Relaxed point defects in Ca7Mo4O19 (C2/m)

Each is one defect in a periodic cell, named by the atoms that it adds and removes. Nearby atoms may have rearranged, and its site needn't be the most stable one. Unless it was free, the lattice is the bulk crystal's, which may come from another functional.

Mo in place of one Ca atom (Ca20Mo13O57, charge +4), loosely relaxed in r2SCAN:
90
Lattice="-1.3331 0 9.9433 6.6227 -8.1967 0.0658 6.6227 8.1967 0.0658" pbc="T T T"
Ca 6.464 2.632 0.112
O 6.654 4.924 0.097
O 7.273 -5.848 0.182
Ca 2.557 -2.763 0.895
O 2.368 0.414 0.909
Ca 2.854 2.791 0.932
Ca 9.168 0.126 1.072
O 9.02 3.044 1.117
O 11.269 1.711 1.225
O 8.863 -2.978 1.253
O 4.781 1.365 1.289
O 5.399 -3.904 1.392
O 11.263 -1.451 1.38
O 7.379 6.815 1.413
O 4.639 -1.369 1.465
O 4.845 4.052 1.588
O 6.748 -7.471 1.796
Mo 5.857 5.532 1.826
Mo 5.97 -5.52 1.916
Mo 5.79 -0.047 1.885
O 7.197 1.457 2.037
O 7.332 -1.131 2.2
O 7.713 -4.982 2.462
O 7.347 4.355 2.578
Mo 1.826 0.032 2.759
Mo 8.557 2.815 2.863
Mo 8.646 -2.842 3.042
O 2.647 -1.49 3.203
O 2.91 1.276 3.416
O 9.53 1.307 3.355
Ca 4.894 -2.725 3.467
Ca 11.55 0.026 3.471
Ca 5.164 2.65 3.466
O 3.079 -4.217 3.587
O 5.682 5.946 3.629
O 5.52 -5.732 3.652
O 9.517 -1.412 3.711
O 5.44 0.05 3.707
O 3.136 4.184 3.719
O 0.603 0.113 4.113
O 7.183 -2.918 4.179
Ca 7.765 0.137 4.353
O 7.36 2.538 4.395
Ca 7.824 5.407 4.63
Ca 7.784 -5.474 4.659
Ca 4.002 -5.451 5.423
Ca 4.165 5.659 5.466
Ca 4.163 0.197 5.639
O 4.699 -3.189 5.721
O 4.702 2.823 5.855
O 11.262 -0.057 6.068
O 2.467 -1.331 6.251
O 2.302 1.493 6.342
O 8.8 -4.106 6.388
Ca 0.339 -0.022 6.438
O 6.566 0.169 6.415
O 8.89 4.195 6.448
O 6.247 -5.811 6.455
O 6.398 5.88 6.501
Ca 6.881 -2.544 6.558
Ca 7.018 2.61 6.602
O 9.134 1.491 6.841
O 9.128 -1.46 6.872
Mo 3.361 -2.698 7.023
Mo 3.244 2.862 7.038
O 4.88 -1.516 7.513
Mo 9.966 0.03 7.478
O 4.385 4.745 7.653
O 4.433 1.112 7.827
O 4.388 -4.54 8.037
Mo 5.946 -5.421 8.186
Mo 6.016 0.044 8.198
Mo 5.982 5.446 8.246
O 6.99 -4.015 8.532
O 0.51 1.051 8.484
O 7.121 4.102 8.46
O 4.661 -6.998 8.567
O 2.939 -2.585 8.785
O 7.058 -1.329 8.804
O 2.926 2.979 8.82
O 4.844 7.118 8.754
O 6.941 1.451 8.852
O 0.533 -1.347 9.001
O 9.151 -0.001 9.071
Ca 9.135 -2.558 9.195
Ca 2.693 -0.057 9.154
Ca 9.107 2.624 9.197
Mo -0.693 0.187 9.768
Ca 5.311 -2.544 9.907
O 5.028 -0.202 9.886

Mo in place of one Ca atom (Ca20Mo13O57, charge +3, atomic moments summing to 0.9 μB), loosely relaxed in r2SCAN:
90
Lattice="-1.3331 0 9.9433 6.6227 -8.1967 0.0658 6.6227 8.1967 0.0658" pbc="T T T"
Ca 6.466 2.646 0.131
O 6.635 4.93 0.087
O 7.221 -5.851 0.206
Ca 2.56 -2.761 0.815
Ca 2.826 2.809 0.89
O 2.366 0.437 0.971
Ca 9.172 0.086 1.079
O 9.036 3.05 1.119
O 8.899 -2.952 1.24
O 11.282 1.698 1.216
O 4.782 1.383 1.314
O 5.377 -3.917 1.388
O 11.259 -1.432 1.373
O 4.603 -1.359 1.456
O 7.38 6.776 1.457
O 4.828 4.072 1.562
Mo 5.846 5.557 1.822
O 6.766 -7.472 1.915
Mo 5.977 -5.535 1.896
Mo 5.779 -0.061 1.872
O 7.223 1.417 2.025
O 7.3 -1.182 2.168
O 7.718 -4.889 2.465
O 7.295 4.289 2.591
Mo 1.823 0.033 2.815
Mo 8.553 2.818 2.864
Mo 8.637 -2.854 3.03
O 2.668 -1.496 3.23
O 9.539 1.311 3.363
Ca 5.171 2.673 3.45
Ca 4.902 -2.74 3.453
Ca 11.569 0.039 3.508
O 2.899 1.284 3.483
O 5.538 -5.717 3.647
O 3.069 -4.22 3.602
O 5.672 5.937 3.629
O 9.505 -1.408 3.685
O 5.45 0.039 3.697
O 3.146 4.201 3.728
O 7.188 -2.891 4.201
O 0.623 0.072 4.196
Ca 7.767 0.123 4.354
O 7.363 2.494 4.407
Ca 7.787 -5.466 4.648
Ca 7.823 5.416 4.627
Ca 4.001 -5.463 5.42
Ca 4.138 5.674 5.451
Ca 4.147 0.199 5.605
O 4.69 -3.182 5.718
O 4.695 2.753 5.828
O 11.236 -0.035 5.99
O 2.472 -1.328 6.284
O 2.282 1.487 6.33
O 6.246 -5.727 6.426
O 8.805 -4.117 6.379
O 6.57 0.147 6.419
Ca 0.289 -0.013 6.495
O 8.892 4.196 6.453
O 6.376 5.872 6.472
Ca 6.901 -2.557 6.568
Ca 7.024 2.614 6.615
O 9.143 1.496 6.846
O 9.15 -1.47 6.907
Mo 3.365 -2.701 7.037
Mo 3.247 2.84 7.025
O 4.907 -1.55 7.537
Mo 10.004 0.038 7.492
O 4.402 4.642 7.601
O 4.404 1.066 7.8
O 4.397 -4.525 8.076
Mo 5.97 -5.417 8.172
Mo 6.007 0.039 8.192
Mo 5.94 5.451 8.218
O 4.733 -7.018 8.457
O 0.552 1.158 8.481
O 7.136 4.149 8.479
O 7.011 -4.01 8.561
O 4.772 7.041 8.677
O 2.941 -2.567 8.802
O 7.068 -1.297 8.848
O 6.9 1.477 8.835
O 2.942 2.948 8.811
O 0.502 -1.315 8.949
Ca 2.674 -0.027 9.148
O 9.144 0.06 9.068
Ca 9.213 -2.539 9.195
Ca 9.118 2.604 9.185
Mo -0.624 0.189 9.797
Ca 5.317 -2.556 9.909
O 4.997 -0.199 9.88
